Relaxed structures: Sr3TaTi2O9

One point defect at a time was put into Sr3TaTi2O9: Sr-on-Ti antisite; Ta-on-Ti antisite; Ta-on-Sr antisite (site 1 of 2). The perfect cell has 45 atoms. Its lattice was held, and the atoms relaxed.

A neutral Sr-on-Ti antisite in Sr3TaTi2O9 (P-3m1), 45-atom cell, relaxed in r2SCAN:
{"group": "R3", "cell": {"a": 9.68, "c": 20.567}, "sites": [["O", "9b", 0.0105, 0.4897, 0.5484], ["O", "9b", 0.0137, 0.8413, 0.112], ["O", "9b", 0.0188, 0.8462, 0.7759], ["O", "9b", 0.0464, 0.84, 0.451], ["O", "9b", 0.1594, 0.8133, 0.5632], ["O", "9b", 0.1676, 0.832, 0.2222], ["O", "9b", 0.1687, 0.4612, 0.9906], ["O", "9b", 0.1709, 0.0107, 0.6657], ["O", "9b", 0.1724, 0.0179, 0.0021], ["Sr", "3a", 0, 0, 0.2239], ["Sr", "3a", 0, 0, 0.3875], ["Sr", "3a", 0, 0, 0.5583], ["Sr", "3a", 0, 0, 0.8911], ["Sr", "9b", 0.0022, 0.6604, 0.3354], ["Sr", "9b", 0.0087, 0.3348, 0.7745], ["Ta", "9b", 0.0059, 0.6724, 0.8352], ["Ti", "3a", 0, 0, 0.0523], ["Ti", "3a", 0, 0, 0.7212], ["Ti", "9b", 0.0005, 0.3392, 0.279]]}

A neutral Sr-on-Ti antisite in Sr3TaTi2O9 (P-3m1), 45-atom cell, relaxed in PBEsol:
{"group": "R3", "cell": {"a": 9.64, "c": 20.484}, "sites": [["O", "9b", 0.0135, 0.8418, 0.7788], ["O", "9b", 0.0152, 0.4915, 0.2145], ["O", "9b", 0.0225, 0.849, 0.4424], ["O", "9b", 0.052, 0.8385, 0.1148], ["O", "9b", 0.1574, 0.8155, 0.2304], ["O", "9b", 0.1662, 0.3358, 0.8881], ["O", "9b", 0.1734, 0.0147, 0.3325], ["O", "9b", 0.1735, 0.0182, 0.669], ["O", "9b", 0.1756, 0.4629, 0.6551], ["Sr", "3a", 0, 0, 0.0551], ["Sr", "3a", 0, 0, 0.2284], ["Sr", "3a", 0, 0, 0.5582], ["Sr", "3a", 0, 0, 0.8917], ["Sr", "9b", 0.0027, 0.6596, 0.0032], ["Sr", "9b", 0.0112, 0.3361, 0.4419], ["Ta", "9b", 0.0055, 0.672, 0.5023], ["Ti", "3a", 0, 0, 0.3891], ["Ti", "3a", 0, 0, 0.7196], ["Ti", "9b", 0.0047, 0.3333, 0.2796]]}

A neutral Ta-on-Ti antisite in Sr3TaTi2O9 (P-3m1), 45-atom cell, relaxed in r2SCAN:
{"group": "R3", "cell": {"a": 9.68, "c": 20.567}, "sites": [["O", "9b", 0.0002, 0.1674, 0.3333], ["O", "9b", 0.0002, 0.8338, 0.1109], ["O", "9b", 0.0004, 0.5005, 0.2224], ["O", "9b", 0.0006, 0.1668, 0.6667], ["O", "9b", 0.1657, 0.3337, 0.8891], ["O", "9b", 0.1664, 0.3335, 0.2225], ["O", "9b", 0.1664, 0.1663, 0.4443], ["O", "9b", 0.1665, 0.6667, 0.4443], ["O", "9b", 0.1668, 0.4995, 0.6665], ["Sr", "3a", 0, 0, 0.2209], ["Sr", "3a", 0, 0, 0.5607], ["Sr", "3a", 0, 0, 0.8914], ["Sr", "9b", 0.0006, 0.3389, 0.4425], ["Sr", "9b", 0.0066, 0.673, 0.6664], ["Ta", "3a", 0, 0, 0.3866], ["Ta", "9b", 0.0023, 0.6683, 0.8342], ["Ti", "3a", 0, 0, 0.0526], ["Ti", "3a", 0, 0, 0.7204], ["Ti", "9b", 0.0008, 0.3363, 0.2793]]}

A neutral Ta-on-Ti antisite in Sr3TaTi2O9 (P-3m1), 45-atom cell, relaxed in PBEsol:
{"group": "R3", "cell": {"a": 9.64, "c": 20.484}, "sites": [["O", "9b", 0, 0.8343, 0.7775], ["O", "9b", 0.0001, 0.8337, 0.4441], ["O", "9b", 0.0002, 0.168, 0.9997], ["O", "9b", 0.0003, 0.5002, 0.8893], ["O", "9b", 0.0008, 0.1668, 0.3334], ["O", "9b", 0.1649, 0.3335, 0.5559], ["O", "9b", 0.166, 0.3335, 0.8893], ["O", "9b", 0.1666, 0.1665, 0.1109], ["O", "9b", 0.167, 0.4994, 0.3332], ["Sr", "3a", 0, 0, 0.2277], ["Sr", "3a", 0, 0, 0.5583], ["Sr", "3a", 0, 0, 0.8876], ["Sr", "9b", 0.0007, 0.3392, 0.109], ["Sr", "9b", 0.0069, 0.6732, 0.333], ["Ta", "3a", 0, 0, 0.0532], ["Ta", "9b", 0.0024, 0.6684, 0.5008], ["Ti", "3a", 0, 0, 0.3871], ["Ti", "3a", 0, 0, 0.7193], ["Ti", "9b", 0.0008, 0.3363, 0.946]]}

A neutral Ta-on-Sr antisite (site 1 of 2) in Sr3TaTi2O9 (P-3m1), 45-atom cell, relaxed in r2SCAN:
45
Lattice="5.5888 0 6.8557 -2.7944 4.8401 6.8557 -2.7944 -4.8401 6.8557" pbc="T T T"
Ta 0.034 -0.032 3.337
O -1.457 -0.789 4.463
O -0.058 1.614 4.473
O 1.385 -0.777 4.634
O -1.284 -2.334 6.829
Sr 0.025 0.004 6.833
O -2.729 0.055 6.834
O -1.327 2.359 6.859
O 2.751 -0.198 7.012
Ti -0.004 -3.271 7.922
Ti 2.784 1.612 7.901
Ti -2.756 1.655 7.935
O 4.317 0.722 8.894
Sr -0.03 3.22 9.01
Sr -2.74 -1.587 9.131
O 0.042 -1.629 9.128
Sr 2.803 -1.64 9.099
O -1.365 0.761 9.11
O -1.303 -4.051 9.182
O 1.44 0.77 9.156
O -2.701 3.105 9.247
Ta 0.041 0.001 10.258
Sr -0.185 -3.122 11.272
O -4.122 -0.842 11.369
O -1.389 -0.784 11.408
O 0.041 1.656 11.374
O 1.377 -0.835 11.484
Sr -2.784 1.577 11.483
Sr 2.827 1.644 11.519
O 2.751 -3.318 11.673
O 1.453 4.158 11.684
Ti -2.82 -1.601 12.613
Ti 2.87 -1.533 12.642
Ti -0.028 3.14 12.639
Ta 1.798 -4.243 13.372
O -1.37 -2.469 13.614
O -2.676 -0.049 13.736
Sr 0.012 -0.017 13.703
O -1.37 2.301 13.688
O 1.388 2.326 13.729
O 1.56 -2.258 13.905
O -0.092 -1.617 16.086
O -1.378 0.83 16.082
O 1.389 0.83 16.065
Ta 0.026 -0.021 17.165

A neutral Ta-on-Sr antisite (site 1 of 2) in Sr3TaTi2O9 (P-3m1), 45-atom cell, relaxed in PBEsol:
45
Lattice="5.5654 0 6.828 -2.7827 4.8198 6.828 -2.7827 -4.8198 6.828" pbc="T T T"
Ta 0.028 -0.054 3.341
O -1.496 -0.805 4.419
O -0.077 1.595 4.448
O 1.327 -0.82 4.657
Ta 4.549 0.338 6.541
O -1.227 -2.22 6.803
Sr -0.004 0.038 6.814
O -1.268 2.295 6.84
O 2.567 -0.085 6.884
Ti 0.016 -3.238 7.9
Ti 2.776 1.601 7.886
Ti -2.72 1.695 7.933
O 4.296 0.518 8.749
Sr 2.746 -1.609 9.034
Sr 0.011 3.236 8.964
Sr -2.712 -1.586 9.074
O 0.081 -1.613 9.082
O -1.378 0.711 9.059
O -1.316 -3.993 9.156
O 1.443 0.838 9.161
O -2.536 3.064 9.265
Ta 0.045 -0.009 10.236
Sr -0.134 -3.137 11.238
O -4.112 -0.85 11.314
O 1.35 -0.939 11.417
O -1.401 -0.802 11.35
Sr -2.789 1.573 11.466
O 0.097 1.58 11.45
Sr 2.808 1.672 11.508
O 1.349 4.114 11.467
O 2.732 -3.41 11.733
Ti -2.796 -1.594 12.548
Ti 2.829 -1.559 12.605
Ti -0.052 3.172 12.573
O -1.319 -2.388 13.583
Sr -0.033 -0.073 13.639
O 2.656 0.112 13.604
O -2.734 -0.028 13.655
O -1.269 2.235 13.695
O 1.575 2.854 13.731
O 1.585 -2.407 13.819
O 0.037 -1.606 15.959
O -1.396 0.798 15.993
O 1.338 0.958 15.981
Ta 0.032 -0.009 17.084
